Relaxed point defects in ZnCl2 (P-3m1)

Each is one defect in a periodic cell, named by the atoms that it adds and removes. Nearby atoms may have rearranged, and its site needn't be the most stable one. Unless it was free, the lattice is the bulk crystal's, which may come from another functional.

One Cl vacancy (Cl35Zn18, charge +1), loosely relaxed in r2SCAN+rVV10:
53
Lattice="10.6048 0 0 5.3024 9.184 0 0 0 11.6049" pbc="T T T"
Zn 7.083 6.132 0
Zn 10.609 6.155 0.064
Zn 8.862 9.174 0.063
Zn 12.352 9.173 0.064
Cl 7.125 2.077 1.349
Cl 5.3 5.099 1.31
Cl 14.199 8.191 1.345
Cl 3.485 2.074 1.355
Cl 8.835 5.042 1.35
Cl 12.375 5.043 1.354
Cl 7.011 8.194 1.35
Cl 10.601 8.164 1.435
Cl 1.77 1.023 4.427
Cl 5.31 1.025 4.43
Cl 8.849 1.023 4.427
Cl 3.542 4.083 4.434
Cl 7.075 4.082 4.435
Cl 10.612 4.077 4.426
Cl 5.309 7.142 4.433
Cl 8.841 7.143 4.428
Cl 12.381 7.142 4.427
Zn 1.77 3.059 5.801
Zn 5.304 3.055 5.8
Zn 8.839 3.058 5.801
Zn 3.533 6.121 5.8
Zn 7.074 6.121 5.799
Zn 10.606 6.122 5.8
Zn 5.305 9.178 5.8
Zn 8.842 9.178 5.8
Zn 12.372 9.177 5.8
Cl 3.529 2.027 7.164
Cl 7.07 2.026 7.163
Cl 10.603 2.032 7.162
Cl 5.299 5.094 7.152
Cl 8.84 5.096 7.165
Cl 12.362 5.095 7.165
Cl 7.071 8.16 7.164
Cl 10.602 8.156 7.165
Cl 14.132 8.161 7.165
Cl 3.591 4.117 10.145
Cl 7.023 4.125 10.14
Cl 5.313 7.075 10.132
Cl 5.312 1.023 10.284
Cl 1.723 1.063 10.343
Cl 8.901 1.057 10.343
Cl 8.847 7.151 10.286
Cl 12.376 7.154 10.282
Cl 10.616 4.021 10.352
Zn 8.659 3.172 11.436
Zn 5.31 8.971 11.422
Zn 1.956 3.169 11.451
Zn 5.306 3.053 11.602
Zn 14.133 6.131 11.601

One Cl vacancy (Cl35Zn18, charge -1), relaxed in r2SCAN+rVV10:
53
Lattice="10.6048 0 0 5.3024 9.184 0 0 0 11.6049" pbc="T T T"
Zn 10.606 0.54 0.449
Zn 9.315 2.79 0.469
Zn 11.901 2.794 0.478
Cl 7.13 2.059 1.341
Cl 5.301 5.101 1.313
Cl 10.61 8.163 1.327
Cl 14.185 8.205 1.344
Cl 3.473 2.061 1.354
Cl 8.852 5.046 1.359
Cl 12.361 5.045 1.357
Cl 7.03 8.196 1.354
Cl 1.759 1.032 4.409
Cl 5.312 1.027 4.404
Cl 8.858 1.031 4.411
Cl 3.537 4.08 4.417
Cl 7.085 4.081 4.418
Cl 10.613 4.067 4.412
Cl 8.843 7.143 4.405
Cl 12.384 7.145 4.404
Cl 5.311 7.154 4.416
Zn 1.77 3.059 5.8
Zn 5.306 3.064 5.775
Zn 8.841 3.059 5.8
Zn 3.542 6.118 5.774
Zn 7.069 6.118 5.776
Zn 10.609 6.122 5.757
Zn 5.306 9.183 5.798
Zn 8.841 9.181 5.755
Zn 12.374 9.181 5.757
Cl 3.537 2.025 7.127
Cl 7.063 2.025 7.126
Cl 10.603 2.035 7.148
Cl 5.3 5.096 7.122
Cl 8.842 5.104 7.127
Cl 12.363 5.105 7.128
Cl 7.078 8.159 7.127
Cl 10.603 8.158 7.124
Cl 14.128 8.159 7.125
Cl 5.304 1.019 10.239
Cl 8.834 1.02 10.234
Cl 3.545 4.089 10.183
Cl 7.074 4.087 10.18
Cl 10.612 4.085 10.25
Cl 8.85 7.149 10.247
Cl 12.369 7.146 10.239
Cl 5.308 7.154 10.187
Cl 1.776 1.021 10.253
Zn 5.307 3.138 11.411
Zn 3.602 6.088 11.414
Zn 7.006 6.084 11.417
Zn 3.485 0.03 11.596
Zn 7.127 0.032 11.567
Zn 10.605 6.055 11.594

One Cl vacancy (Cl35Zn18, atomic moments summing to 0.5 μB), loosely relaxed in r2SCAN+rVV10:
53
Lattice="10.6048 0 0 5.3024 9.184 0 0 0 11.6049" pbc="T T T"
Zn 5.299 3.045 0.032
Zn 9.069 3.044 0.048
Zn 7.105 6.053 0
Zn 3.532 0.038 0.055
Zn 7.085 0.035 0.053
Zn 12.095 3.017 0.108
Cl 7.005 8.175 1.315
Cl 14.22 8.178 1.307
Cl 3.461 2.039 1.384
Cl 7.154 2.043 1.373
Cl 5.307 5.079 1.371
Cl 8.878 5.113 1.378
Cl 12.338 5.122 1.378
Cl 10.609 8.176 1.387
Cl 1.768 1.021 4.397
Cl 5.313 1.022 4.411
Cl 8.856 1.02 4.397
Cl 3.546 4.076 4.408
Cl 7.08 4.076 4.407
Cl 10.614 4.074 4.397
Cl 5.312 7.137 4.411
Cl 8.842 7.15 4.404
Cl 12.389 7.151 4.406
Zn 1.774 3.055 5.764
Zn 5.308 3.05 5.774
Zn 8.842 3.055 5.765
Zn 3.543 6.111 5.77
Zn 7.072 6.111 5.764
Zn 10.61 6.12 5.754
Zn 5.308 9.181 5.764
Zn 8.842 9.181 5.764
Zn 12.38 9.181 5.766
Cl 3.53 2.027 7.135
Cl 7.074 2.027 7.137
Cl 10.606 2.038 7.13
Cl 5.302 5.081 7.133
Cl 8.835 5.099 7.12
Cl 12.372 5.098 7.123
Cl 7.068 8.156 7.126
Cl 10.605 8.154 7.128
Cl 14.142 8.156 7.129
Cl 10.608 4.237 10.12
Cl 1.727 1.021 10.248
Cl 8.902 1.028 10.241
Cl 5.318 7.006 10.16
Cl 5.314 1.034 10.274
Cl 3.479 4.02 10.31
Cl 7.135 4.031 10.295
Cl 8.823 7.203 10.266
Cl 12.408 7.201 10.269
Zn 5.31 8.997 11.365
Zn 3.515 6.042 11.599
Zn 10.607 6.165 11.588
